Relaxed structures from a DFT study of the fcc Rh(111) / 12.4 Si atoms per nm² / fcc Rh(111) junction

They can include metastable forms and reference structures, such as a clean host or a free molecule. Learned potentials proposed many of the starting structures, and made any amorphous part.

One of the parted halves (Rh50Si6), relaxed in r2SCAN with the first 18 atoms held:
56
Lattice="8.0623 0 0 -4.0312 6.9822 0 0 0 36" pbc="T T F"
Rh 1.344 0.777 26.507
Rh 4.031 0.777 26.507
Rh 6.718 0.777 26.507
Rh 0 3.105 26.507
Rh 2.687 3.105 26.507
Rh 5.375 3.105 26.507
Rh -1.344 5.432 26.507
Rh 1.344 5.432 26.507
Rh 4.031 5.432 26.507
Rh 0 1.553 28.701
Rh 2.687 1.553 28.701
Rh 5.375 1.553 28.701
Rh -1.344 3.881 28.701
Rh 1.344 3.881 28.701
Rh 4.031 3.881 28.701
Rh -2.688 6.208 28.701
Rh 0 6.208 28.701
Rh 2.687 6.208 28.701
Rh -2.689 6.375 16.35
Si 5.374 4.147 16.86
Si 3.01 0.376 17.556
Si 7.737 0.376 17.557
Rh 1.342 2.083 17.637
Rh -1.374 2.407 17.737
Rh 4.058 2.407 17.737
Rh 1.342 6.882 17.71
Si 1.342 4.37 17.846
Rh -0.848 5.074 18.075
Rh 3.532 5.073 18.075
Rh 1.343 0.227 19.59
Rh 5.374 3.437 19.822
Rh 4.013 0.76 19.889
Rh 6.735 0.76 19.888
Rh 0.017 3.081 19.876
Rh 2.669 3.081 19.876
Rh 1.343 5.435 19.99
Si -1.226 5.423 20.317
Si 3.912 5.424 20.316
Rh 0.013 1.542 22.074
Rh 2.673 1.542 22.074
Rh 5.374 1.595 22.083
Rh -1.337 3.86 22.134
Rh 1.343 3.853 22.106
Rh 4.023 3.861 22.134
Rh -2.688 6.226 22.141
Rh 0.009 6.244 22.175
Rh 2.678 6.243 22.175
Rh -1.335 2.313 24.333
Rh 1.343 2.326 24.329
Rh 4.022 2.314 24.333
Rh 0.001 4.659 24.343
Rh 2.686 4.659 24.343
Rh 5.375 4.65 24.337
Rh -0.005 0.008 24.35
Rh 2.691 0.008 24.35
Rh 5.375 0.023 24.373
